Relaxed crystal structures

LiNH2 (I-4), relaxed in PBE:
{"group": "I-4", "cell": {"a": 5.027, "c": 10.383}, "sites": [["Li", "2a", 0, 0, 0], ["Li", "2c", 0, 0.5, 0.25], ["Li", "4f", 0, 0.5, 0.0069], ["N", "8g", 0.2279, 0.2464, 0.115], ["H", "8g", 0.2277, 0.1153, 0.191], ["H", "8g", 0.4102, 0.3364, 0.124]]}

LiOCN (R3m), relaxed in PBE:
{"group": "R3m", "cell": {"a": 3.314, "c": 14.377}, "sites": [["Li", "3a", 0, 0, 0], ["N", "3a", 0, 0, 0.4046], ["C", "3a", 0, 0, 0.4876], ["O", "3a", 0, 0, 0.5724]]}

LiOCN (Cm), relaxed in PBE:
{"group": "Cm", "cell": {"a": 5.878, "b": 3.488, "c": 6.067, "beta": 123.92}, "sites": [["Li", "2a", 0, 0, 0], ["N", "2a", 0.4202, 0, 0.1568], ["C", "2a", 0.6015, 0, 0.3897], ["O", "2a", 0.7868, 0, 0.6201]]}

LiCN (Pnma), relaxed in PBE:
{"group": "Pnma", "cell": {"a": 8.624, "b": 3.711, "c": 6.869}, "sites": [["Li", "4c", 0.8757, 0.25, 0.0346], ["N", "4c", 0.1043, 0.25, 0.1272], ["C", "4c", 0.2017, 0.25, 0.247]]}

Li2(N3)Cl (P21/m), relaxed in PBE:
{"group": "P2_1/m", "cell": {"a": 7.384, "b": 3.736, "c": 8.41, "beta": 110.34}, "sites": [["Li", "2e", 0.1416, 0.25, 0.0986], ["Li", "2e", 0.6206, 0.25, 0.4252], ["N", "2e", 0.8388, 0.25, 0.0199], ["N", "2e", 0.7493, 0.25, 0.1149], ["N", "2e", 0.6607, 0.25, 0.2048], ["Cl", "2e", 0.28, 0.25, 0.3945]]}

Li2(N3)Br (P-4m2), relaxed in PBE:
{"group": "P-4m2", "cell": {"a": 3.763, "c": 7.837}, "sites": [["Br", "1a", 0, 0, 0], ["Li", "2g", 0, 0.5, 0.2085], ["N", "1c", 0.5, 0.5, 0.5], ["N", "2f", 0.5, 0.5, 0.3489]]}

Li2(N3)Cl (P-4m2), relaxed in PBE:
{"group": "P-4m2", "cell": {"a": 3.632, "c": 7.614}, "sites": [["Cl", "1a", 0, 0, 0], ["Li", "2g", 0, 0.5, 0.1951], ["N", "1c", 0.5, 0.5, 0.5], ["N", "2f", 0.5, 0.5, 0.3447]]}

Li2(N3)Cl (P42/mmc), relaxed in PBE:
{"group": "P4_2/mmc", "cell": {"a": 5.528, "c": 7.339}, "sites": [["Li", "4j", 0.2675, 0, 0], ["N", "2b", 0.5, 0.5, 0], ["N", "4k", 0.2871, 0.5, 0.5], ["Cl", "2e", 0, 0, 0.25]]}

Li2(N3)Cl (Pmn21), relaxed in PBE:
{"group": "Pmn2_1", "cell": {"a": 3.644, "b": 8.233, "c": 7.315}, "sites": [["Li", "2a", 0, 0.3046, 0.84], ["Li", "2a", 0, 0.0816, 0.1658], ["N", "2a", 0, 0.3251, 0.1239], ["N", "2a", 0, 0.4537, 0.1934], ["N", "2a", 0, 0.5843, 0.2613], ["Cl", "2a", 0, 1.0167, 0.8367]]}

LiSCN (Pnma), relaxed in PBE:
{"group": "Pnma", "cell": {"a": 10.538, "b": 3.746, "c": 6.687}, "sites": [["Li", "4c", 0.9828, 0.25, 0.1697], ["N", "4c", 0.1085, 0.25, 0.9269], ["C", "4c", 0.2218, 0.25, 0.9281], ["S", "4c", 0.3756, 0.25, 0.9319]]}

Li2(N3)Br (Ibam), relaxed in PBE:
{"group": "Ibam", "cell": {"a": 6.339, "b": 8.676, "c": 7.824}, "sites": [["Br", "4a", 0, 0, 0.25], ["Li", "8j", 0.1308, 0.1732, 0], ["N", "4d", 0.5, 0, 0], ["N", "8j", 0.4557, 0.1318, 0]]}

Li2(N3)Cl (Ibam), relaxed in PBE:
{"group": "Ibam", "cell": {"a": 6.286, "b": 8.539, "c": 7.294}, "sites": [["Cl", "4a", 0, 0, 0.25], ["Li", "8j", 0.119, 0.1648, 0], ["N", "4d", 0.5, 0, 0], ["N", "8j", 0.4499, 0.1329, 0]]}

Li2(N3)Cl (Pmc21), relaxed in PBE:
{"group": "Pmc2_1", "cell": {"a": 3.707, "b": 8.238, "c": 7.802}, "sites": [["Li", "2a", 0, 0.1315, 0.128], ["Cl", "2a", 0, 0.0863, 0.8218], ["Li", "2b", 0.5, 0.2579, 0.8571], ["N", "2b", 0.5, 0.2647, 0.1296], ["N", "2b", 0.5, 0.3947, 0.1997], ["N", "2b", 0.5, 0.5197, 0.2676]]}

Li2(N3)Cl (C222), relaxed in PBE:
{"group": "C222", "cell": {"a": 8.565, "b": 7.82, "c": 7.355}, "sites": [["Li", "4i", 0, 0, 0.1933], ["Li", "4k", 0.25, 0.25, 0.1974], ["Cl", "4e", 0.2177, 0, 0], ["N", "4h", 0, 0.2069, 0.5], ["N", "8l", 0.0579, 0.2055, 0.3547]]}
